Relaxed crystal structures

NaSrLaBr6 (P3), relaxed in r2SCAN+rVV10:
{"group": "P3", "cell": {"a": 8.006, "c": 4.656}, "sites": [["Na", "1a", 0, 0, 0], ["Sr", "1b", "1/3", "2/3", 0.2414], ["La", "1c", "2/3", "1/3", 0.7448], ["Br", "3d", 0.0763, 0.7001, 0.7422], ["Br", "3d", 0.3877, 0.09, 0.2432]]}

SrLaF5 (P4/mmm), relaxed in r2SCAN+rVV10:
{"group": "P4/mmm", "cell": {"a": 3.93, "c": 6.175}, "sites": [["Sr", "1a", 0, 0, 0], ["La", "1d", 0.5, 0.5, 0.5], ["F", "4i", 0, 0.5, 0.2343], ["F", "1b", 0, 0, 0.5]]}

SrLaGaO4 (I4mm), relaxed in r2SCAN+rVV10:
{"group": "I4mm", "cell": {"a": 3.834, "c": 12.551}, "sites": [["Ga", "2a", 0, 0, 0], ["La", "2a", 0, 0, 0.3513], ["Sr", "2a", 0, 0, 0.635], ["O", "4b", 0, 0.5, -0.0118], ["O", "2a", 0, 0, 0.1612], ["O", "2a", 0, 0, 0.828]]}

Sr2LaTaO6 (P21/c), relaxed in r2SCAN+rVV10:
{"group": "P2_1/n", "cell": {"a": 5.871, "b": 6.052, "c": 8.397, "beta": 90.3}, "sites": [["La", "2c", 0, 0.5, 0], ["Ta", "2b", 0.5, 0, 0], ["Sr", "4e", 0.987, 0.0474, 0.2477], ["O", "4e", 0.1013, 0.4583, 0.2748], ["O", "4e", 0.6764, 0.2723, 0.0604], ["O", "4e", 0.2253, 0.1821, 0.9515]]}

Sr3La2W2O12 (R-3), relaxed in r2SCAN+rVV10:
{"group": "R-3", "cell": {"a": 5.867, "c": 26.889}, "sites": [["Sr", "3a", 0, 0, 0], ["Sr", "6c", 0, 0, 0.1446], ["La", "6c", 0, 0, 0.2907], ["W", "6c", 0, 0, 0.4221], ["O", "18f", 0.2971, 0.3941, 0.0407], ["O", "18f", 0.4056, 0.9811, 0.1204]]}

Sr3La2Hf3O12 (P1), relaxed in r2SCAN+rVV10:
{"group": "P1", "cell": {"a": 5.867, "b": 5.873, "c": 8.377, "alpha": 90.35, "beta": 89.92, "gamma": 90.05}, "sites": [["La", "1a", 0, 0.5, 0], ["Hf", "1a", 0.4931, -0.0008, 0.0024], ["Hf", "1a", 0.0002, 0.5075, 0.5036], ["Hf", "1a", 0.4923, 0.0092, 0.5035], ["Sr", "1a", 0.9863, 0.0402, 0.2563], ["Sr", "1a", -0.0021, 0.9762, 0.7368], ["La", "1a", 0.5084, 0.5515, 0.2525], ["Sr", "1a", 0.496, 0.4785, 0.7411], ["O", "1a", 0.1071, 0.4814, 0.2732], ["O", "1a", 0.9066, 0.5427, 0.7344], ["O", "1a", 0.4085, 0.9749, 0.2664], ["O", "1a", 0.5737, 0.0278, 0.7568], ["O", "1a", 0.6686, 0.2861, 0.0703], ["O", "1a", 0.3496, 0.6801, 0.9772], ["O", "1a", 0.1825, 0.1427, 0.9715], ["O", "1a", 0.7652, 0.8018, 0.0796], ["O", "1a", 0.7176, 0.2858, 0.462], ["O", "1a", 0.2749, 0.7321, 0.5483], ["O", "1a", 0.221, 0.2312, 0.5525], ["O", "1a", 0.7678, 0.7818, 0.4593]]}

SrLaTaO5 (Cmc21), relaxed in r2SCAN+rVV10:
{"group": "Cmc2_1", "cell": {"a": 4.004, "b": 18.796, "c": 5.815}, "sites": [["Ta", "4a", 0, 0.0749, 0.25], ["Sr", "4a", 0.5, 0.0895, 0.7263], ["La", "4a", 0.5, 0.2277, 0.1737], ["O", "4a", 0, 0.9904, 0.0399], ["O", "4a", 0, 0.1403, 1.0015], ["O", "4a", 0, 0.151, 0.4711], ["O", "4a", 0.5, 0.0707, 0.2572], ["O", "4a", 0.5, 0.2185, 0.7646]]}

SrLaLuO4 (Pmc21), relaxed in r2SCAN+rVV10:
{"group": "Pmc2_1", "cell": {"a": 3.478, "b": 6.014, "c": 10.244}, "sites": [["Lu", "2a", 0, 0.7476, 0], ["La", "2b", 0.5, 0.8161, 0.3261], ["Sr", "2b", 0.5, 0.6843, 0.6778], ["O", "2b", 0.5, 0.9804, 0.0383], ["O", "2b", 0.5, 0.5125, 0.956], ["O", "2a", 0, 0.6213, 0.2021], ["O", "2a", 0, 0.9017, 0.8049]]}

Sr2La2Lu4O11 (P1), relaxed in r2SCAN+rVV10:
{"group": "P1", "cell": {"a": 5.872, "b": 6.013, "c": 8.328, "alpha": 90.61, "beta": 89.76, "gamma": 89.18}, "sites": [["Lu", "1a", 0, 0.5, 0], ["Lu", "1a", 0.4549, -0.0491, -0.0006], ["Lu", "1a", -0.0466, 0.488, 0.5081], ["Lu", "1a", 0.4659, -0.006, 0.5077], ["La", "1a", 0.9733, 0.0266, 0.2721], ["La", "1a", -0.0389, 0.9477, 0.748], ["Sr", "1a", 0.4503, 0.5433, 0.2827], ["Sr", "1a", 0.4551, 0.4405, 0.7266], ["O", "1a", 0.0294, 0.4282, 0.2498], ["O", "1a", 0.8634, 0.5374, 0.7625], ["O", "1a", 0.3711, 0.9661, 0.2516], ["O", "1a", 0.577, 0.0427, 0.764], ["O", "1a", 0.3082, 0.6482, 0.9629], ["O", "1a", 0.1465, 0.1644, 0.9552], ["O", "1a", 0.7974, 0.8197, 0.0553], ["O", "1a", 0.6543, 0.2922, 0.4537], ["O", "1a", 0.2609, 0.6917, 0.541], ["O", "1a", 0.1474, 0.1785, 0.5564], ["O", "1a", 0.7751, 0.8034, 0.4611]]}

SrLaTaO5 (C2), relaxed in r2SCAN+rVV10:
{"group": "C2", "cell": {"a": 12.467, "b": 5.633, "c": 7.098, "beta": 119.27}, "sites": [["Ta", "4c", 0.1821, 0, 0.7654], ["Sr", "4c", 0.3311, 0.4863, 0.7426], ["La", "4c", 0.0286, 0.5033, 0.7617], ["O", "4c", 0.3633, 0.0134, 0.8311], ["O", "4c", 0.0487, 0.9614, 0.829], ["O", "4c", 0.271, 0.7869, 0.0343], ["O", "4c", 0.1364, 0.729, 0.5783], ["O", "4c", 0.1286, 0.2344, 0.542]]}

SrLaTaO5 (C2), relaxed in r2SCAN+rVV10:
{"group": "C2", "cell": {"a": 12.474, "b": 5.666, "c": 7.002, "beta": 118.24}, "sites": [["Ta", "4c", 0.1869, 0, 0.7733], ["La", "4c", 0.3336, 0.4729, 0.7367], ["Sr", "4c", 0.0279, 0.4935, 0.7568], ["O", "4c", 0.3576, 0.027, 0.8252], ["O", "4c", 0.0496, 0.9853, 0.8427], ["O", "4c", 0.2682, 0.8015, 0.0426], ["O", "4c", 0.1461, 0.7341, 0.5805], ["O", "4c", 0.1381, 0.2246, 0.5375]]}

SrLaTaO5 (C2/m), relaxed in r2SCAN+rVV10:
{"group": "C2/m", "cell": {"a": 12.338, "b": 5.672, "c": 6.992, "beta": 118.06}, "sites": [["Ta", "4i", 0.1857, 0, 0.7665], ["La", "4i", 0.3335, 0.5, 0.7421], ["Sr", "4i", 0.0338, 0.5, 0.7631], ["O", "4i", 0.3581, 0, 0.822], ["O", "4i", 0.0463, 0, 0.839], ["O", "4e", 0.25, 0.25, 0], ["O", "8j", 0.1404, 0.2481, 0.555]]}
